Relaxed structures: Cmcm CaSO4(010) on I222 Ag2BaSnS4(001)

1 cell of CaSO4(010) on 1 of Ag2BaSnS4(001), with [100] along [100]; the film is strained by +2.6% and −1.4% in the plane and −0.1% along its normal. The learned potential PET-MAD placed the film on the substrate, for up to three pairs of terminations. DFT then relaxed up to 6 Å on each side of the interface, with the rest of the substrate held and the rest of the film rigid, and the same atoms of each slab alone.

The interface (12 Ag, 6 Ba, 12 Ca, 48 O, 36 S and 6 Sn atoms), relaxed in r2SCAN+rVV10:
120
Lattice="6.8451 0 0 0 7.1502 0 0 0 56" pbc="T T F"
S 4.918 1.414 6.743
S 1.908 5.763 6.742
Ag 6.836 0.015 6.812
Sn 3.416 0.009 7.989
Ba 0.001 3.582 8.252
S 4.763 5.752 9.446
S 2.076 1.412 9.458
Ag 6.844 0.006 9.768
Ag 3.42 3.58 10.578
S 5.463 2.164 10.804
S 1.377 4.994 10.806
Ba 3.423 0 12.162
Sn 0 3.575 12.162
S 1.39 2.184 13.541
S 5.455 4.966 13.541
Ag 3.423 3.575 13.686
Ag 0 0 14.684
S 4.813 1.391 14.828
S 2.032 5.759 14.828
Sn 3.423 0 16.207
Ba 0 3.575 16.207
S 2.032 1.391 17.586
S 4.813 5.759 17.586
Ag 0 0 17.73
Ag 3.423 3.575 18.728
S 5.455 2.184 18.873
S 1.39 4.966 18.873
Ba 3.423 0 20.252
Sn 0 3.575 20.252
S 1.39 2.184 21.63
S 5.455 4.966 21.63
Ag 3.423 3.575 21.775
Ag 0 0 22.773
S 4.813 1.391 22.918
S 2.032 5.759 22.918
Sn 3.423 0 24.296
Ba 0 3.575 24.296
S 2.047 1.438 25.635
S 4.816 5.774 25.664
Ag 0.026 7.14 25.873
Ag 3.621 3.557 26.672
S 1.484 4.902 26.909
S 5.596 2.091 27.208
Ba 3.16 0.101 28.331
Sn 0.127 3.65 28.459
S 5.369 5.246 29.203
Ag 3.541 3.761 29.621
S 1.577 2.477 30.007
O 0.901 6.341 30.892
O 3.306 6.491 30.971
S 2.065 6.37 31.784
Ca 5.545 6.237 31.856
O 5.407 1.463 31.976
O 5.42 3.88 32.067
O 2.121 5.134 32.61
O 1.993 0.369 32.721
S 5.412 2.641 32.857
Ca 1.975 2.741 33.012
O 4.224 2.622 33.761
O 6.598 2.613 33.768
O 6.663 6.233 34.026
O 4.29 6.271 33.994
Ca 2.052 6.297 34.86
S 5.462 6.254 34.895
O 2.013 1.523 35.163
O 2.012 3.903 35.153
O 5.465 0.298 35.764
O 5.434 5.063 35.768
S 2.015 2.713 36.038
Ca 5.437 2.682 36.016
O 0.832 2.714 36.919
O 3.2 2.714 36.92
O 0.831 6.288 37.079
O 3.201 6.29 37.079
Ca 5.438 6.288 37.945
S 2.016 6.288 37.961
O 5.438 1.51 38.264
O 5.439 3.914 38.261
O 2.015 0.339 38.825
O 2.018 5.086 38.823
Ca 2.016 2.712 39.142
S 5.439 2.713 39.125
O 4.254 2.714 40.007
O 6.623 2.714 40.007
O 4.254 6.288 40.167
O 6.623 6.29 40.167
Ca 2.016 6.288 41.032
S 5.439 6.288 41.049
O 2.017 3.914 41.348
O 2.016 1.51 41.352
O 5.437 0.339 41.913
O 5.44 5.086 41.911
S 2.016 2.713 42.212
Ca 5.438 2.712 42.23
O 0.832 2.714 43.095
O 3.2 2.714 43.095
O 0.831 6.288 43.254
O 3.201 6.29 43.254
S 2.016 6.287 44.129
Ca 5.438 6.288 44.177
O 5.441 1.519 44.425
O 5.441 3.906 44.426
O 2.016 0.326 45.013
O 2.017 5.097 45.01
S 5.44 2.712 45.298
Ca 2.015 2.711 45.367
O 4.255 2.711 46.183
O 6.624 2.712 46.185
O 6.62 6.289 46.448
O 4.252 6.28 46.458
Ca 2.013 6.285 47.107
S 5.439 6.283 47.368
O 2.018 3.917 47.549
O 2.021 1.506 47.551
O 5.439 0.341 48.202
O 5.448 5.073 48.199
S 2.014 2.713 48.449
Ca 5.434 2.707 48.356
O 0.786 2.712 49.252
O 3.237 2.716 49.262

The strained slab of Cmcm CaSO4(010) alone (12 Ca, 48 O and 12 S atoms), relaxed in r2SCAN+rVV10:
72
Lattice="6.8451 0 0 0 7.1502 0 0 0 32" pbc="T T F"
O 0.778 6.288 6.834
O 3.228 6.291 6.825
S 2.006 6.288 7.638
Ca 5.426 6.282 7.731
O 5.441 1.498 7.888
O 5.432 3.917 7.885
O 2.009 0.342 8.538
O 2.012 5.082 8.535
S 5.431 2.708 8.719
Ca 2.002 2.71 8.98
O 4.241 2.705 9.627
O 6.61 2.714 9.641
O 4.246 6.287 9.903
O 6.614 6.286 9.902
Ca 2.006 6.286 10.72
S 5.431 6.288 10.789
O 2.007 1.521 11.077
O 2.007 3.901 11.074
O 5.432 0.331 11.661
O 5.431 5.095 11.662
Ca 5.429 2.713 11.91
S 2.007 2.712 11.957
O 0.822 2.714 12.832
O 3.191 2.714 12.832
O 0.822 6.288 12.992
O 3.191 6.29 12.992
S 2.007 6.288 13.874
Ca 5.429 6.287 13.857
O 5.429 1.51 14.177
O 5.43 3.914 14.173
O 2.005 0.339 14.738
O 2.008 5.086 14.736
S 5.429 2.713 15.037
Ca 2.006 2.712 15.055
O 4.245 2.714 15.92
O 6.614 2.714 15.92
O 4.245 6.288 16.079
O 6.614 6.29 16.079
Ca 2.006 6.287 16.945
S 5.429 6.288 16.962
O 2.006 1.51 17.264
O 2.007 3.914 17.261
O 5.428 0.339 17.826
O 5.431 5.086 17.824
S 2.007 2.713 18.125
Ca 5.429 2.712 18.142
O 0.822 2.714 19.008
O 3.191 2.714 19.008
O 0.822 6.288 19.167
O 3.191 6.29 19.167
S 2.007 6.287 20.042
Ca 5.429 6.288 20.089
O 5.431 1.519 20.338
O 5.432 3.905 20.338
O 2.006 0.326 20.926
O 2.008 5.097 20.923
S 5.431 2.712 21.211
Ca 2.006 2.711 21.279
O 4.245 2.711 22.096
O 6.614 2.711 22.098
O 4.242 6.279 22.37
O 6.611 6.289 22.361
Ca 2.003 6.285 23.02
S 5.43 6.283 23.281
O 2.011 1.506 23.464
O 2.009 3.917 23.461
O 5.429 0.341 24.115
O 5.439 5.072 24.111
Ca 5.425 2.707 24.269
S 2.005 2.713 24.362
O 0.777 2.712 25.165
O 3.227 2.716 25.175
